Relaxed structures from a DFT study of cyclo[C(CH2CH3)CH2CH2CHCH] adsorbed on Si-terminated CoSi2(111)

They can include metastable forms and reference structures, such as a clean host or a free molecule. Learned potentials proposed many of the starting structures, and made any amorphous part.

A slab (C7Co36H11Si72), relaxed in rev-vdW-DF2 with the first 54 atoms held:
126
Lattice="11.3475 0 0 -5.6737 9.8272 0 0 0 27.5" pbc="T T F"
Si 0 2.184 6
Si 3.783 2.184 6
Si 7.565 2.184 6
Si -1.891 5.46 6
Si 1.891 5.46 6
Si 5.674 5.46 6
Si -3.782 8.735 6
Si 0 8.735 6
Si 3.783 8.735 6
Co 1.891 1.092 6.772
Co 5.674 1.092 6.772
Co 9.456 1.092 6.772
Co 0 4.368 6.772
Co 3.783 4.368 6.772
Co 7.565 4.368 6.772
Co -1.891 7.643 6.772
Co 1.891 7.643 6.772
Co 5.674 7.643 6.772
Si 0 0 7.544
Si 3.783 0 7.544
Si 7.565 0 7.544
Si -1.891 3.276 7.544
Si 1.891 3.276 7.544
Si 5.674 3.276 7.544
Si -3.783 6.552 7.544
Si 0 6.552 7.544
Si 3.783 6.552 7.544
Si 1.891 1.092 9.088
Si 5.674 1.092 9.088
Si 9.456 1.092 9.088
Si 0 4.368 9.088
Si 3.783 4.368 9.088
Si 7.565 4.368 9.088
Si -1.891 7.643 9.088
Si 1.891 7.643 9.088
Si 5.674 7.643 9.088
Co 0 0 9.861
Co 3.783 0 9.861
Co 7.565 0 9.861
Co -1.891 3.276 9.861
Co 1.891 3.276 9.861
Co 5.674 3.276 9.861
Co -3.783 6.552 9.861
Co 0 6.552 9.861
Co 3.783 6.552 9.861
Si 0 2.184 10.633
Si 3.783 2.184 10.633
Si 7.565 2.184 10.633
Si -1.891 5.46 10.633
Si 1.891 5.46 10.633
Si 5.674 5.46 10.633
Si -3.782 8.735 10.633
Si 0 8.735 10.633
Si 3.783 8.735 10.633
Si -1.856 3.254 12.193
Si 1.924 3.256 12.194
Si 5.706 3.255 12.192
Si -3.751 6.528 12.192
Si 0.031 6.53 12.179
Si 3.814 6.53 12.193
Si -5.639 9.808 12.187
Si -1.857 9.808 12.193
Si 1.925 9.807 12.192
Co 0.032 2.159 12.933
Co 3.812 2.166 12.947
Co 7.595 2.166 12.944
Co -1.863 5.436 12.947
Co 1.921 5.44 12.949
Co 5.7 5.438 12.945
Co -3.757 8.719 12.928
Co 0.031 8.719 12.949
Co 3.82 8.72 12.928
Si 1.917 1.075 13.714
Si 5.698 1.077 13.707
Si 9.483 1.077 13.709
Si 0.025 4.35 13.695
Si 3.804 4.352 13.716
Si 7.589 4.353 13.712
Si -1.869 7.627 13.681
Si 1.92 7.629 13.682
Si 5.7 7.628 13.706
Si 0.032 2.157 15.244
Si -3.767 8.726 15.241
Si 3.824 8.726 15.236
Si 3.804 2.167 15.265
Si 7.596 2.168 15.259
Si -1.855 5.444 15.279
Si 1.902 5.449 15.284
Si 5.694 5.444 15.26
Si 0.024 8.703 15.284
Co 1.914 1.071 16.024
Co 5.698 1.079 16.007
Co 9.49 1.076 16.015
Co 0.022 4.339 15.979
Co 7.587 4.35 16.017
Co 3.801 4.353 16.023
Co -1.883 7.628 15.956
Co 1.933 7.638 15.957
Co 5.697 7.634 16.012
Si 1.923 9.813 16.642
Si -1.865 3.257 16.672
Si 1.899 3.258 16.681
Si 5.69 3.265 16.683
Si -3.771 6.544 16.651
Si 3.801 6.551 16.67
Si -5.654 9.813 16.706
Si -1.871 9.8 16.67
Si 0.017 6.551 16.781
H -1.815 5.412 18.776
C 0.09 6.58 18.758
H 0.967 5.939 18.953
H -2.758 7.615 19.126
H 1.141 8.55 19.16
C 0.227 7.967 19.284
H 5.983 1.106 19.374
C -1.211 6.069 19.422
C -1.965 7.343 19.853
C -0.902 8.411 19.876
H 3.632 0.369 19.96
H -0.934 5.477 20.31
C 5.684 0.907 20.415
C -1.161 9.758 20.471
H -2.47 7.23 20.827
H 6.561 0.509 20.949
H 5.415 1.868 20.875
H -1.49 9.619 21.519

A slab (C7Co36H11Si72), relaxed in rev-vdW-DF2 with the first 54 atoms held:
126
Lattice="11.3475 0 0 -5.6737 9.8272 0 0 0 27.5" pbc="T T F"
Si 0 2.184 6
Si 3.783 2.184 6
Si 7.565 2.184 6
Si -1.891 5.46 6
Si 1.891 5.46 6
Si 5.674 5.46 6
Si -3.782 8.735 6
Si 0 8.735 6
Si 3.783 8.735 6
Co 1.891 1.092 6.772
Co 5.674 1.092 6.772
Co 9.456 1.092 6.772
Co 0 4.368 6.772
Co 3.783 4.368 6.772
Co 7.565 4.368 6.772
Co -1.891 7.643 6.772
Co 1.891 7.643 6.772
Co 5.674 7.643 6.772
Si 0 0 7.544
Si 3.783 0 7.544
Si 7.565 0 7.544
Si -1.891 3.276 7.544
Si 1.891 3.276 7.544
Si 5.674 3.276 7.544
Si -3.783 6.552 7.544
Si 0 6.552 7.544
Si 3.783 6.552 7.544
Si 1.891 1.092 9.088
Si 5.674 1.092 9.088
Si 9.456 1.092 9.088
Si 0 4.368 9.088
Si 3.783 4.368 9.088
Si 7.565 4.368 9.088
Si -1.891 7.643 9.088
Si 1.891 7.643 9.088
Si 5.674 7.643 9.088
Co 0 0 9.861
Co 3.783 0 9.861
Co 7.565 0 9.861
Co -1.891 3.276 9.861
Co 1.891 3.276 9.861
Co 5.674 3.276 9.861
Co -3.783 6.552 9.861
Co 0 6.552 9.861
Co 3.783 6.552 9.861
Si 0 2.184 10.633
Si 3.783 2.184 10.633
Si 7.565 2.184 10.633
Si -1.891 5.46 10.633
Si 1.891 5.46 10.633
Si 5.674 5.46 10.633
Si -3.782 8.735 10.633
Si 0 8.735 10.633
Si 3.783 8.735 10.633
Si -1.847 3.251 12.197
Si 1.911 3.252 12.188
Si 5.676 3.251 12.191
Si 0.024 6.535 12.185
Si 3.811 6.535 12.183
Si -3.757 6.566 12.197
Si -5.644 9.818 12.178
Si -1.87 9.811 12.19
Si 1.921 9.815 12.183
Co 7.581 2.175 12.924
Co -1.869 5.446 12.928
Co 1.915 5.444 12.925
Co 5.7 5.444 12.917
Co 0.028 8.722 12.923
Co 3.812 8.719 12.93
Co 0.045 2.156 12.994
Co 3.781 2.153 12.962
Co -3.761 8.759 12.992
Si 5.689 1.079 13.702
Si 9.47 1.075 13.676
Si 0.021 4.357 13.698
Si 3.8 4.357 13.693
Si 7.582 4.361 13.694
Si -1.873 7.635 13.698
Si 1.912 7.631 13.689
Si 5.692 7.633 13.695
Si 1.908 1.084 13.829
Si 7.558 2.182 15.232
Si -1.869 5.447 15.241
Si 1.905 5.483 15.225
Si 5.686 5.452 15.225
Si 0.037 8.716 15.216
Si 3.778 8.717 15.24
Si 0.035 2.131 15.333
Si 3.779 2.176 15.269
Si -3.792 8.774 15.33
Co 9.435 1.085 15.948
Co 5.678 1.103 16.01
Co 0.03 4.348 15.992
Co 3.79 4.364 15.989
Co 7.57 4.364 15.998
Co -1.878 7.625 15.989
Co 1.897 7.64 16
Co 5.677 7.634 15.979
Co 1.923 1.088 16.338
Si 9.45 3.282 16.625
Si 7.565 6.54 16.649
Si -1.772 9.751 16.62
Si 1.927 3.338 16.666
Si 5.682 3.295 16.68
Si 0.008 6.538 16.68
Si 3.789 6.54 16.66
Si 1.885 9.826 16.667
Si 5.547 9.757 16.816
C 1.748 0.514 18.292
C 2.056 1.942 18.363
H 3.099 2.182 18.614
H -3.181 9.601 18.619
C 0.312 0.234 18.692
H -1.053 1.974 18.681
H 0.657 3.583 18.99
H 3.802 8.294 18.969
H 6.298 7.981 19.178
C -0.21 1.575 19.27
C 0.973 2.566 19.273
C 5.801 8.861 19.62
C 4.338 8.531 19.902
H -0.596 1.423 20.29
H 1.428 2.639 20.275
H 3.812 9.371 20.379
H 4.252 7.659 20.567
H -5.019 9.079 20.57

A slab (C7Co36H11Si72), relaxed in rev-vdW-DF2 with the first 54 atoms held:
126
Lattice="11.3475 0 0 -5.6737 9.8272 0 0 0 27.5" pbc="T T F"
Si 0 2.184 6
Si 3.783 2.184 6
Si 7.565 2.184 6
Si -1.891 5.46 6
Si 1.891 5.46 6
Si 5.674 5.46 6
Si -3.782 8.735 6
Si 0 8.735 6
Si 3.783 8.735 6
Co 1.891 1.092 6.772
Co 5.674 1.092 6.772
Co 9.456 1.092 6.772
Co 0 4.368 6.772
Co 3.783 4.368 6.772
Co 7.565 4.368 6.772
Co -1.891 7.643 6.772
Co 1.891 7.643 6.772
Co 5.674 7.643 6.772
Si 0 0 7.544
Si 3.783 0 7.544
Si 7.565 0 7.544
Si -1.891 3.276 7.544
Si 1.891 3.276 7.544
Si 5.674 3.276 7.544
Si -3.783 6.552 7.544
Si 0 6.552 7.544
Si 3.783 6.552 7.544
Si 1.891 1.092 9.088
Si 5.674 1.092 9.088
Si 9.456 1.092 9.088
Si 0 4.368 9.088
Si 3.783 4.368 9.088
Si 7.565 4.368 9.088
Si -1.891 7.643 9.088
Si 1.891 7.643 9.088
Si 5.674 7.643 9.088
Co 0 0 9.861
Co 3.783 0 9.861
Co 7.565 0 9.861
Co -1.891 3.276 9.861
Co 1.891 3.276 9.861
Co 5.674 3.276 9.861
Co -3.783 6.552 9.861
Co 0 6.552 9.861
Co 3.783 6.552 9.861
Si 0 2.184 10.633
Si 3.783 2.184 10.633
Si 7.565 2.184 10.633
Si -1.891 5.46 10.633
Si 1.891 5.46 10.633
Si 5.674 5.46 10.633
Si -3.782 8.735 10.633
Si 0 8.735 10.633
Si 3.783 8.735 10.633
Si -1.857 3.259 12.194
Si 1.913 3.261 12.18
Si 5.703 3.257 12.191
Si -3.744 6.532 12.19
Si 0.032 6.526 12.181
Si 3.807 6.527 12.197
Si -5.641 9.813 12.191
Si -1.859 9.807 12.189
Si 1.923 9.808 12.19
Co 0.024 2.163 12.947
Co 3.808 2.165 12.94
Co 7.591 2.168 12.94
Co -1.865 5.442 12.949
Co 5.711 5.443 12.932
Co -3.754 8.719 12.929
Co 0.03 8.718 12.945
Co 3.813 8.721 12.931
Co 1.916 5.442 12.974
Si 1.914 1.083 13.694
Si 5.694 1.079 13.703
Si 9.478 1.078 13.712
Si 0.021 4.351 13.717
Si 3.805 4.354 13.683
Si 7.593 4.355 13.716
Si -1.865 7.629 13.686
Si 1.914 7.627 13.698
Si 5.696 7.631 13.695
Si 7.568 2.159 15.241
Si 5.713 5.445 15.241
Si -3.761 8.733 15.237
Si 3.804 8.726 15.24
Si 0.03 2.172 15.27
Si 3.808 2.167 15.262
Si 1.853 5.402 15.327
Si -1.851 5.453 15.271
Si 0.023 8.729 15.264
Co 1.907 1.093 15.99
Co 5.695 1.081 16.014
Co 9.47 1.071 16.022
Co 3.817 4.357 15.959
Co 7.592 4.357 16.029
Co -1.873 7.634 15.972
Co 1.912 7.628 15.987
Co 5.702 7.638 15.998
Co -0.045 4.303 16.064
Si 3.813 6.551 16.602
Si 9.423 3.225 16.652
Si 5.683 3.277 16.673
Si -3.771 6.553 16.667
Si -5.653 9.813 16.666
Si -1.888 9.81 16.651
Si 1.904 9.802 16.679
Si 1.958 3.264 16.803
Si 0.021 6.585 16.772
C -0.091 4.276 18.15
H 2.707 5.439 18.525
C -0.18 5.764 18.522
C 1.302 3.743 18.588
H -0.877 3.693 18.68
H -1.19 6.045 18.859
H 3.085 1.591 19.036
H 0.561 1.77 19.061
C 2.004 4.966 19.231
C 1.194 2.541 19.536
C 0.897 5.972 19.591
H 1.276 7.005 19.634
C 2.534 1.925 19.93
H 2.605 4.669 20.102
H 0.648 2.87 20.442
H 3.175 2.637 20.471
H 2.387 1.048 20.578
H 0.466 5.734 20.579

A slab (C7Co36H11Si72), relaxed in rev-vdW-DF2 with the first 54 atoms held:
126
Lattice="11.3475 0 0 -5.6737 9.8272 0 0 0 27.5" pbc="T T F"
Si 0 2.184 6
Si 3.783 2.184 6
Si 7.565 2.184 6
Si -1.891 5.46 6
Si 1.891 5.46 6
Si 5.674 5.46 6
Si -3.782 8.735 6
Si 0 8.735 6
Si 3.783 8.735 6
Co 1.891 1.092 6.772
Co 5.674 1.092 6.772
Co 9.456 1.092 6.772
Co 0 4.368 6.772
Co 3.783 4.368 6.772
Co 7.565 4.368 6.772
Co -1.891 7.643 6.772
Co 1.891 7.643 6.772
Co 5.674 7.643 6.772
Si 0 0 7.544
Si 3.783 0 7.544
Si 7.565 0 7.544
Si -1.891 3.276 7.544
Si 1.891 3.276 7.544
Si 5.674 3.276 7.544
Si -3.783 6.552 7.544
Si 0 6.552 7.544
Si 3.783 6.552 7.544
Si 1.891 1.092 9.088
Si 5.674 1.092 9.088
Si 9.456 1.092 9.088
Si 0 4.368 9.088
Si 3.783 4.368 9.088
Si 7.565 4.368 9.088
Si -1.891 7.643 9.088
Si 1.891 7.643 9.088
Si 5.674 7.643 9.088
Co 0 0 9.861
Co 3.783 0 9.861
Co 7.565 0 9.861
Co -1.891 3.276 9.861
Co 1.891 3.276 9.861
Co 5.674 3.276 9.861
Co -3.783 6.552 9.861
Co 0 6.552 9.861
Co 3.783 6.552 9.861
Si 0 2.184 10.633
Si 3.783 2.184 10.633
Si 7.565 2.184 10.633
Si -1.891 5.46 10.633
Si 1.891 5.46 10.633
Si 5.674 5.46 10.633
Si -3.782 8.735 10.633
Si 0 8.735 10.633
Si 3.783 8.735 10.633
Si -1.844 3.25 12.198
Si 5.678 3.244 12.191
Si 1.913 3.258 12.192
Si 0.025 6.538 12.187
Si 3.813 6.538 12.183
Si -3.757 6.562 12.197
Si -5.645 9.82 12.179
Si -1.873 9.814 12.189
Si 1.918 9.816 12.183
Co 7.587 2.172 12.918
Co -1.867 5.447 12.928
Co 5.699 5.434 12.922
Co 1.918 5.452 12.926
Co 0.024 8.724 12.925
Co 3.807 8.726 12.928
Co 0.051 2.156 12.993
Co 3.778 2.158 12.962
Co -3.761 8.755 12.991
Si 5.69 1.08 13.699
Si 9.474 1.08 13.689
Si 0.021 4.358 13.699
Si 3.799 4.355 13.703
Si 7.587 4.353 13.691
Si -1.872 7.638 13.698
Si 1.909 7.637 13.691
Si 5.688 7.63 13.668
Si 1.91 1.083 13.829
Si 7.577 2.17 15.227
Si 5.684 5.428 15.227
Si -1.874 5.461 15.238
Si 1.91 5.479 15.22
Si 0.041 8.713 15.225
Si 3.774 8.716 15.235
Si 0.044 2.133 15.329
Si 3.789 2.159 15.27
Si -3.795 8.769 15.331
Co 5.667 7.606 15.936
Co 5.685 1.079 15.999
Co 9.461 1.077 15.971
Co 3.808 4.344 16.013
Co 0.005 4.369 15.992
Co 7.577 4.351 15.996
Co 1.903 7.631 16.007
Co -1.881 7.659 15.994
Co 1.916 1.1 16.343
Si 9.455 3.269 16.648
Si 1.897 3.402 16.622
Si 7.574 6.528 16.613
Si 5.702 3.26 16.684
Si 3.791 6.533 16.667
Si -0.003 6.552 16.682
Si -1.811 9.809 16.681
Si 1.895 9.823 16.674
Si 5.559 9.735 16.802
C 1.297 1.236 18.29
C 2.691 0.813 18.384
H 3.414 1.603 18.628
H 1.004 2.251 18.591
H -4.423 7.934 18.567
C 0.349 0.116 18.68
H 9.933 1.287 19.108
H -2.214 8.642 19.064
C -4.406 8.82 19.225
C -2.98 9.397 19.302
C 10.546 0.517 19.606
H 4.21 9.471 19.738
H -4.758 8.469 20.207
H -2.758 9.776 20.316
H 0.293 1.935 20.863
C -0.339 1.039 20.97
H 0.237 0.287 21.528
H 10.143 1.318 21.589

A slab (C7Co36H11Si72), relaxed in rev-vdW-DF2 with the first 54 atoms held:
126
Lattice="11.3475 0 0 -5.6737 9.8272 0 0 0 27.5" pbc="T T F"
Si 0 2.184 6
Si 3.783 2.184 6
Si 7.565 2.184 6
Si -1.891 5.46 6
Si 1.891 5.46 6
Si 5.674 5.46 6
Si -3.782 8.735 6
Si 0 8.735 6
Si 3.783 8.735 6
Co 1.891 1.092 6.772
Co 5.674 1.092 6.772
Co 9.456 1.092 6.772
Co 0 4.368 6.772
Co 3.783 4.368 6.772
Co 7.565 4.368 6.772
Co -1.891 7.643 6.772
Co 1.891 7.643 6.772
Co 5.674 7.643 6.772
Si 0 0 7.544
Si 3.783 0 7.544
Si 7.565 0 7.544
Si -1.891 3.276 7.544
Si 1.891 3.276 7.544
Si 5.674 3.276 7.544
Si -3.783 6.552 7.544
Si 0 6.552 7.544
Si 3.783 6.552 7.544
Si 1.891 1.092 9.088
Si 5.674 1.092 9.088
Si 9.456 1.092 9.088
Si 0 4.368 9.088
Si 3.783 4.368 9.088
Si 7.565 4.368 9.088
Si -1.891 7.643 9.088
Si 1.891 7.643 9.088
Si 5.674 7.643 9.088
Co 0 0 9.861
Co 3.783 0 9.861
Co 7.565 0 9.861
Co -1.891 3.276 9.861
Co 1.891 3.276 9.861
Co 5.674 3.276 9.861
Co -3.783 6.552 9.861
Co 0 6.552 9.861
Co 3.783 6.552 9.861
Si 0 2.184 10.633
Si 3.783 2.184 10.633
Si 7.565 2.184 10.633
Si -1.891 5.46 10.633
Si 1.891 5.46 10.633
Si 5.674 5.46 10.633
Si -3.782 8.735 10.633
Si 0 8.735 10.633
Si 3.783 8.735 10.633
Si -1.857 3.253 12.193
Si 1.923 3.256 12.194
Si 5.705 3.255 12.192
Si -3.752 6.528 12.192
Si 0.03 6.53 12.179
Si 3.812 6.53 12.193
Si -5.641 9.809 12.187
Si -1.858 9.808 12.192
Si 1.924 9.807 12.192
Co 0.031 2.16 12.933
Co 3.811 2.166 12.947
Co 7.594 2.166 12.944
Co -1.864 5.436 12.947
Co 1.919 5.44 12.949
Co 5.699 5.438 12.945
Co -3.759 8.72 12.928
Co 0.03 8.719 12.949
Co 3.818 8.72 12.928
Si 1.915 1.075 13.714
Si 5.697 1.077 13.706
Si 9.482 1.077 13.709
Si 0.024 4.351 13.696
Si 3.803 4.352 13.716
Si 7.587 4.353 13.711
Si -1.871 7.628 13.679
Si 1.918 7.629 13.685
Si 5.698 7.628 13.706
Si 0.03 2.159 15.245
Si -3.771 8.728 15.24
Si 3.82 8.726 15.237
Si 3.801 2.168 15.265
Si 7.594 2.168 15.259
Si -1.857 5.444 15.279
Si 1.9 5.45 15.284
Si 5.692 5.444 15.26
Si 0.022 8.703 15.284
Co 1.912 1.072 16.025
Co 5.696 1.079 16.006
Co 9.489 1.077 16.014
Co 0.02 4.341 15.981
Co 3.799 4.353 16.023
Co 7.584 4.35 16.016
Co -1.888 7.629 15.952
Co 1.929 7.638 15.961
Co 5.694 7.635 16.011
Si -3.774 6.544 16.648
Si 1.921 9.815 16.643
Si -1.867 3.258 16.671
Si 1.897 3.259 16.683
Si 5.688 3.266 16.681
Si 3.799 6.551 16.671
Si -5.656 9.813 16.706
Si -1.874 9.799 16.668
Si 0.011 6.553 16.784
H -1.808 5.378 18.768
C 0.064 6.6 18.761
H 0.959 5.988 18.971
H -2.822 7.546 19.118
H 1.044 8.607 19.153
C 0.151 7.993 19.279
H 5.805 1.136 19.356
C -1.226 6.051 19.418
C -2.021 7.301 19.846
H 3.477 0.319 19.934
C -0.994 8.403 19.866
H -0.938 5.465 20.306
C 5.505 0.934 20.396
C -1.304 9.743 20.452
H 5.197 1.888 20.847
H -2.523 7.174 20.82
H 6.391 0.573 20.939
H -1.634 9.599 21.498
